Relaxed structures from a DFT study of SiHI adsorbed on Ni/Si-terminated NiSi(010) (axes b < a < c)

They can include metastable forms and reference structures, such as a clean host or a free molecule. Learned potentials proposed many of the starting structures, and made any amorphous part.

A slab (HINi40Si41), relaxed in rev-vdW-DF2 with the first 32 atoms held:
83
Lattice="11.2008 0 0 -5.6004 10.3126 0 0 0 22.5" pbc="T T F"
Ni 1.742 0.04 6
Ni 7.342 0.04 6
Si -0.473 0.931 6
Si 5.128 0.931 6
Ni 1.058 2.618 6
Ni 6.659 2.618 6
Si 3.273 3.509 6
Si 8.873 3.509 6
Ni 1.742 5.196 6
Ni 7.343 5.196 6
Si -0.473 6.087 6
Si 5.128 6.087 6
Ni 1.058 7.774 6
Ni 6.659 7.774 6
Si -2.328 8.666 6
Si 3.273 8.666 6
Si 2.328 1.647 7.682
Si 7.928 1.647 7.682
Ni -1.058 2.538 7.682
Ni 4.542 2.538 7.682
Si 0.473 4.225 7.682
Si 6.073 4.225 7.682
Ni -1.742 5.117 7.682
Ni 3.858 5.117 7.682
Si -3.273 6.803 7.682
Si 2.328 6.803 7.682
Ni -1.058 7.695 7.682
Ni 4.542 7.695 7.682
Si 0.473 9.382 7.682
Si 6.073 9.382 7.682
Ni -1.742 10.273 7.682
Ni 3.858 10.273 7.682
Ni 1.763 0.043 9.341
Ni 7.342 0.046 9.341
Si -0.45 0.947 9.338
Si 5.143 0.944 9.342
Si 3.254 3.512 9.348
Ni 7.354 5.204 9.342
Si 5.167 6.092 9.329
Si 3.257 8.677 9.323
Ni 1.053 2.639 9.37
Ni 6.666 2.64 9.38
Si 8.87 3.514 9.35
Ni 1.725 5.207 9.392
Si -0.483 6.096 9.361
Ni 1.043 7.782 9.358
Ni 6.676 7.788 9.36
Si -2.318 8.645 9.371
Si 2.352 1.634 11.025
Si 7.948 1.619 11.02
Ni -1.082 2.537 11.038
Ni 4.536 2.545 11.019
Ni -1.752 5.103 11.026
Ni 3.884 5.135 10.973
Si 2.373 6.843 11.008
Ni 4.544 7.718 10.968
Si 0.456 9.355 11.031
Si 6.076 9.396 11.017
Ni -1.724 10.271 11.003
Ni 3.891 10.273 10.988
Si 0.416 4.244 11.076
Si 6.079 4.256 11.063
Si -3.291 6.762 11.072
Ni -1.089 7.67 11.1
Ni 1.071 2.643 12.543
Ni 6.646 2.624 12.522
Ni 1.794 5.263 12.505
Ni 7.357 0.047 12.551
Ni 1.734 0.083 12.578
Si 5.212 0.881 12.645
Si 3.187 3.5 12.62
Si 5.139 6.108 12.635
Ni 1.129 7.83 12.578
Ni 6.623 7.837 12.568
Si -0.401 0.907 12.656
Si 8.768 3.395 12.706
Ni 7.284 5.241 12.72
Si -0.339 6.101 12.741
Si -2.421 8.678 12.664
Si 3.272 8.652 12.688
H -3.202 5.939 14.083
Si -1.86 5.062 14.183
I -1.598 4.82 16.633

A slab (HINi40Si41), relaxed in rev-vdW-DF2 with the first 32 atoms held:
83
Lattice="11.2008 0 0 -5.6004 10.3126 0 0 0 22.5" pbc="T T F"
Ni 1.742 0.04 6
Ni 7.342 0.04 6
Si -0.473 0.931 6
Si 5.128 0.931 6
Ni 1.058 2.618 6
Ni 6.659 2.618 6
Si 3.273 3.509 6
Si 8.873 3.509 6
Ni 1.742 5.196 6
Ni 7.343 5.196 6
Si -0.473 6.087 6
Si 5.128 6.087 6
Ni 1.058 7.774 6
Ni 6.659 7.774 6
Si -2.328 8.666 6
Si 3.273 8.666 6
Si 2.328 1.647 7.682
Si 7.928 1.647 7.682
Ni -1.058 2.538 7.682
Ni 4.542 2.538 7.682
Si 0.473 4.225 7.682
Si 6.073 4.225 7.682
Ni -1.742 5.117 7.682
Ni 3.858 5.117 7.682
Si -3.273 6.803 7.682
Si 2.328 6.803 7.682
Ni -1.058 7.695 7.682
Ni 4.542 7.695 7.682
Si 0.473 9.382 7.682
Si 6.073 9.382 7.682
Ni -1.742 10.273 7.682
Ni 3.858 10.273 7.682
Si -0.441 0.922 9.331
Ni 6.642 2.632 9.34
Si 8.821 3.513 9.31
Si -0.436 6.113 9.308
Ni 6.634 7.777 9.343
Si -2.346 8.681 9.341
Ni 1.75 0.056 9.374
Ni 7.331 0.058 9.401
Si 5.134 0.941 9.35
Ni 1.084 2.632 9.367
Si 3.293 3.523 9.362
Ni 1.771 5.203 9.357
Ni 7.32 5.208 9.362
Si 5.112 6.059 9.387
Ni 1.067 7.793 9.356
Si 3.26 8.668 9.35
Ni -1.07 2.545 10.903
Ni -1.737 5.148 10.91
Ni 4.545 2.535 11.037
Si 0.428 4.257 10.983
Si -3.268 6.823 11.002
Ni -1.089 7.695 10.994
Ni 4.519 7.675 11.033
Si 0.434 9.366 11.048
Si 6.036 9.363 11.023
Ni -1.718 10.294 11.031
Ni 3.855 10.281 10.999
Si 2.359 1.676 11.074
Si 7.946 1.706 11.055
Si 6.122 4.153 11.103
Si 2.342 6.758 11.052
Ni 3.905 5.078 11.152
Ni 1.72 0.071 12.537
Ni 7.351 0.078 12.514
Ni 0.941 2.678 12.51
Ni 1.021 7.767 12.548
Si -0.419 0.896 12.619
Si 9.006 3.556 12.635
Ni 1.649 5.221 12.577
Ni 7.443 5.251 12.556
Ni 6.682 7.823 12.569
Si 3.15 8.633 12.635
Si -2.404 8.661 12.641
Si 5.243 0.951 12.701
Si 3.095 3.476 12.745
Si -0.494 6.035 12.677
Si 5.289 6.086 12.652
Ni 6.854 2.694 12.751
Si 4.03 2.053 14.37
I 6.129 3.222 15.287
H 3.248 1.594 15.569

A slab (HINi40Si41), relaxed in rev-vdW-DF2 with the first 32 atoms held:
83
Lattice="11.2008 0 0 -5.6004 10.3126 0 0 0 22.5" pbc="T T F"
Ni 1.742 0.04 6
Ni 7.342 0.04 6
Si -0.473 0.931 6
Si 5.128 0.931 6
Ni 1.058 2.618 6
Ni 6.659 2.618 6
Si 3.273 3.509 6
Si 8.873 3.509 6
Ni 1.742 5.196 6
Ni 7.343 5.196 6
Si -0.473 6.087 6
Si 5.128 6.087 6
Ni 1.058 7.774 6
Ni 6.659 7.774 6
Si -2.328 8.666 6
Si 3.273 8.666 6
Si 2.328 1.647 7.682
Si 7.928 1.647 7.682
Ni -1.058 2.538 7.682
Ni 4.542 2.538 7.682
Si 0.473 4.225 7.682
Si 6.073 4.225 7.682
Ni -1.742 5.117 7.682
Ni 3.858 5.117 7.682
Si -3.273 6.803 7.682
Si 2.328 6.803 7.682
Ni -1.058 7.695 7.682
Ni 4.542 7.695 7.682
Si 0.473 9.382 7.682
Si 6.073 9.382 7.682
Ni -1.742 10.273 7.682
Ni 3.858 10.273 7.682
Si 5.146 0.937 9.338
Ni 1.046 2.63 9.338
Si 3.262 3.54 9.341
Si 8.851 3.5 9.341
Ni 7.345 5.21 9.349
Si -0.462 6.106 9.341
Ni 1.064 7.783 9.343
Ni 1.74 0.047 9.358
Ni 7.347 0.047 9.361
Si -0.478 0.935 9.354
Ni 6.657 2.633 9.373
Ni 1.743 5.219 9.378
Si 5.138 6.095 9.357
Ni 6.668 7.789 9.382
Si -2.331 8.661 9.352
Si 3.262 8.671 9.351
Si 2.35 1.657 11.003
Ni -1.109 2.524 11.035
Ni 4.531 2.577 10.981
Si 0.448 4.181 11.007
Si 6.082 4.246 11.046
Ni -1.745 5.106 10.977
Ni -1.064 7.676 11.046
Ni 4.537 7.712 11.023
Si 0.453 9.343 11.008
Si 6.051 9.399 11.038
Ni -1.725 10.278 10.987
Ni 3.84 10.275 11.041
Si 7.883 1.599 11.094
Ni 3.898 5.149 11.072
Si -3.235 6.819 11.055
Si 2.327 6.841 11.082
Ni 1.74 0.109 12.539
Ni 1.738 5.196 12.53
Ni 1.068 2.641 12.558
Ni 6.619 2.651 12.583
Ni 7.366 5.251 12.592
Si -0.377 5.97 12.597
Ni 6.739 7.871 12.581
Si -0.398 0.912 12.676
Si 5.07 0.999 12.678
Si 3.201 3.466 12.666
Si 8.769 3.481 12.664
Si 5.262 6.144 12.676
Si 3.238 8.659 12.689
Ni 1.604 10.294 12.664
Ni 1.061 7.777 12.784
Si -2.294 8.779 12.784
Si -0.246 9.222 14.022
H 0.561 7.723 14.293
I -0.15 9.837 16.427

A slab (HINi40Si41), relaxed in rev-vdW-DF2 with the first 32 atoms held:
83
Lattice="11.2008 0 0 -5.6004 10.3126 0 0 0 22.5" pbc="T T F"
Ni 1.742 0.04 6
Ni 7.342 0.04 6
Si -0.473 0.931 6
Si 5.128 0.931 6
Ni 1.058 2.618 6
Ni 6.659 2.618 6
Si 3.273 3.509 6
Si 8.873 3.509 6
Ni 1.742 5.196 6
Ni 7.343 5.196 6
Si -0.473 6.087 6
Si 5.128 6.087 6
Ni 1.058 7.774 6
Ni 6.659 7.774 6
Si -2.328 8.666 6
Si 3.273 8.666 6
Si 2.328 1.647 7.682
Si 7.928 1.647 7.682
Ni -1.058 2.538 7.682
Ni 4.542 2.538 7.682
Si 0.473 4.225 7.682
Si 6.073 4.225 7.682
Ni -1.742 5.117 7.682
Ni 3.858 5.117 7.682
Si -3.273 6.803 7.682
Si 2.328 6.803 7.682
Ni -1.058 7.695 7.682
Ni 4.542 7.695 7.682
Si 0.473 9.382 7.682
Si 6.073 9.382 7.682
Ni -1.742 10.273 7.682
Ni 3.858 10.273 7.682
Si 5.195 0.932 9.294
Si 3.239 3.546 9.315
Si -2.356 8.633 9.332
Ni 1.72 0.037 9.375
Ni 7.376 0.042 9.361
Si -0.482 0.94 9.363
Ni 1.028 2.633 9.365
Ni 6.685 2.641 9.355
Si 8.903 3.509 9.378
Ni 1.73 5.222 9.362
Ni 7.365 5.202 9.358
Si -0.476 6.082 9.362
Si 5.127 6.127 9.352
Ni 1.064 7.789 9.368
Ni 6.652 7.787 9.364
Si 3.292 8.669 9.379
Ni 4.542 2.556 10.889
Ni -1.722 10.255 10.86
Si 7.924 1.63 11.041
Si 2.405 1.674 10.961
Si 6.051 4.257 11.006
Ni 3.878 5.16 11.002
Si -3.247 6.776 11.041
Ni -1.064 7.673 11.012
Si 0.449 9.41 11.047
Ni -1.09 2.518 11.129
Si 0.465 4.206 11.054
Ni -1.71 5.094 11.092
Si 2.304 6.807 11.066
Ni 4.495 7.727 11.124
Si 6.089 9.346 11.089
Ni 3.893 10.287 11.089
Ni 1.92 0.08 12.484
Ni 6.513 2.613 12.514
Ni 1.208 2.672 12.544
Si -0.197 0.925 12.623
Si 4.986 0.898 12.627
Ni 1.78 5.194 12.569
Ni 7.317 5.201 12.576
Ni 0.986 7.823 12.594
Ni 6.72 7.782 12.593
Si 3.046 8.727 12.642
Ni 7.215 0.172 12.742
Si 3.342 3.489 12.658
Si -0.366 6.028 12.717
Si 5.205 6.068 12.691
Si -2.321 8.608 12.679
Si 8.765 3.478 12.782
Si 8.023 1.752 14.199
I 10.417 0.546 15.165
H 7.535 2.129 15.571
